Relaxed crystal structures

HfPt5P (P4/mmm), relaxed in r2SCAN:
{"group": "P4/mmm", "cell": {"a": 3.988, "c": 6.939}, "sites": [["Hf", "1a", 0, 0, 0], ["Pt", "1c", 0.5, 0.5, 0], ["Pt", "4i", 0, 0.5, 0.2915], ["P", "1d", 0.5, 0.5, 0.5]]}

Pt5AlSb (P4/mmm), relaxed in r2SCAN:
{"group": "P4/mmm", "cell": {"a": 3.963, "c": 7.438}, "sites": [["Pt", "1a", 0, 0, 0], ["Pt", "4i", 0, 0.5, 0.2536], ["Al", "1c", 0.5, 0.5, 0], ["Sb", "1b", 0, 0, 0.5]]}

TiPt5P (P4/mmm), relaxed in r2SCAN:
{"group": "P4/mmm", "cell": {"a": 3.931, "c": 6.883}, "sites": [["Ti", "1a", 0, 0, 0], ["Pt", "1c", 0.5, 0.5, 0], ["Pt", "4i", 0, 0.5, 0.2874], ["P", "1d", 0.5, 0.5, 0.5]]}

WPt5P (P4/mmm), relaxed in r2SCAN:
{"group": "P4/mmm", "cell": {"a": 3.902, "c": 7.057}, "sites": [["W", "1a", 0, 0, 0], ["Pt", "1c", 0.5, 0.5, 0], ["Pt", "4i", 0, 0.5, 0.2865], ["P", "1d", 0.5, 0.5, 0.5]]}
